Relaxed crystal structures

Bi2SnS4 (R-3m), relaxed in r2SCAN:
{"group": "R-3m", "cell": {"a": 4.056, "c": 39.074}, "sites": [["Sn", "3a", 0, 0, 0], ["Bi", "6c", 0, 0, 0.4251], ["S", "6c", 0, 0, 0.1276], ["S", "6c", 0, 0, 0.2899]]}

PbBi2S4 (R-3m), relaxed in r2SCAN:
{"group": "R-3m", "cell": {"a": 4.08, "c": 39.4}, "sites": [["Pb", "3a", 0, 0, 0], ["Bi", "6c", 0, 0, 0.426], ["S", "6c", 0, 0, 0.1279], ["S", "6c", 0, 0, 0.2879]]}

Bi2SnS4 (Pnma), relaxed in r2SCAN:
{"group": "Pnma", "cell": {"a": 12.297, "b": 4.032, "c": 14.754}, "sites": [["Bi", "4c", 0.0709, 0.25, 0.1018], ["Bi", "4c", 0.0764, 0.25, 0.6045], ["Sn", "4c", 0.2235, 0.25, 0.8291], ["S", "4c", 0.0156, 0.25, 0.7866], ["S", "4c", 0.0658, 0.25, 0.411], ["S", "4c", 0.2688, 0.25, 0.1995], ["S", "4c", 0.3613, 0.25, 0.4804]]}

Bi2GeS4 (Pnma), relaxed in r2SCAN:
{"group": "Pnma", "cell": {"a": 12.371, "b": 3.92, "c": 15.037}, "sites": [["Bi", "4c", 0.0617, 0.25, 0.1007], ["Bi", "4c", 0.0752, 0.25, 0.6029], ["Ge", "4c", 0.2224, 0.25, 0.8094], ["S", "4c", 0.0328, 0.25, 0.7832], ["S", "4c", 0.067, 0.25, 0.4107], ["S", "4c", 0.2603, 0.25, 0.2018], ["S", "4c", 0.3631, 0.25, 0.4883]]}

PbSb2S4 (Pnma), relaxed in r2SCAN:
{"group": "Pnma", "cell": {"a": 12.11, "b": 3.949, "c": 14.607}, "sites": [["Pb", "4c", 0.2373, 0.25, 0.1618], ["Sb", "4c", 0.0772, 0.25, 0.8969], ["Sb", "4c", 0.073, 0.25, 0.3852], ["S", "4c", 0.013, 0.25, 0.215], ["S", "4c", 0.0633, 0.25, 0.589], ["S", "4c", 0.2644, 0.25, 0.805], ["S", "4c", 0.3584, 0.25, 0.5128]]}

MgTa2S4 (Pnnm), relaxed in r2SCAN:
{"group": "Pnnm", "cell": {"a": 12.919, "b": 5.762, "c": 3.362}, "sites": [["Mg", "2a", 0, 0, 0], ["Ta", "4g", 0.2518, -0.0081, 0], ["S", "4g", 0.1288, 0.3274, 0], ["S", "4g", 0.3722, 0.3253, 0]]}

Bi2SnS4 (Pnma), relaxed in r2SCAN:
{"group": "Pnma", "cell": {"a": 12.145, "b": 4.019, "c": 14.351}, "sites": [["Sn", "4c", 0.0558, 0.25, 0.1041], ["Bi", "4c", 0.1083, 0.25, 0.5902], ["Bi", "4c", 0.2429, 0.25, 0.8461], ["S", "4c", 0.033, 0.25, 0.7943], ["S", "4c", 0.0426, 0.25, 0.4048], ["S", "4c", 0.2433, 0.25, 0.1979], ["S", "4c", 0.3078, 0.25, 0.4723]]}

SrBi2S4 (Pnma), no spin, relaxed in r2SCAN:
{"group": "Pnma", "cell": {"a": 12.902, "b": 4.027, "c": 15.093}, "sites": [["Sr", "4c", 0.0967, 0.25, 0.0981], ["Bi", "4c", 0.051, 0.25, 0.6113], ["Bi", "4c", 0.1843, 0.25, 0.831], ["S", "4c", -0.0075, 0.25, 0.7845], ["S", "4c", 0.0825, 0.25, 0.4184], ["S", "4c", 0.2947, 0.25, 0.1982], ["S", "4c", 0.3692, 0.25, 0.4571]]}

Bi2SnS4 (Pnma), relaxed in r2SCAN:
{"group": "Pnma", "cell": {"a": 12.18, "b": 3.966, "c": 15.297}, "sites": [["Bi", "4c", 0.0627, 0.25, 0.1052], ["Sn", "4c", 0.0794, 0.25, 0.5904], ["Bi", "4c", 0.2296, 0.25, 0.837], ["S", "4c", 0.019, 0.25, 0.7903], ["S", "4c", 0.0645, 0.25, 0.4124], ["S", "4c", 0.2575, 0.25, 0.22], ["S", "4c", 0.3641, 0.25, 0.4748]]}

Bi2SnS4 (Pnma), relaxed in r2SCAN:
{"group": "Pnma", "cell": {"a": 14.044, "b": 4.033, "c": 13.349}, "sites": [["Bi", "4c", 0.055, 0.25, 0.1144], ["Bi", "4c", 0.424, 0.25, 0.0981], ["Sn", "4c", 0.2154, 0.25, 0.8277], ["S", "4c", 0.0341, 0.25, 0.7588], ["S", "4c", 0.1162, 0.25, 0.4691], ["S", "4c", 0.248, 0.25, 0.1993], ["S", "4c", 0.3869, 0.25, 0.487]]}
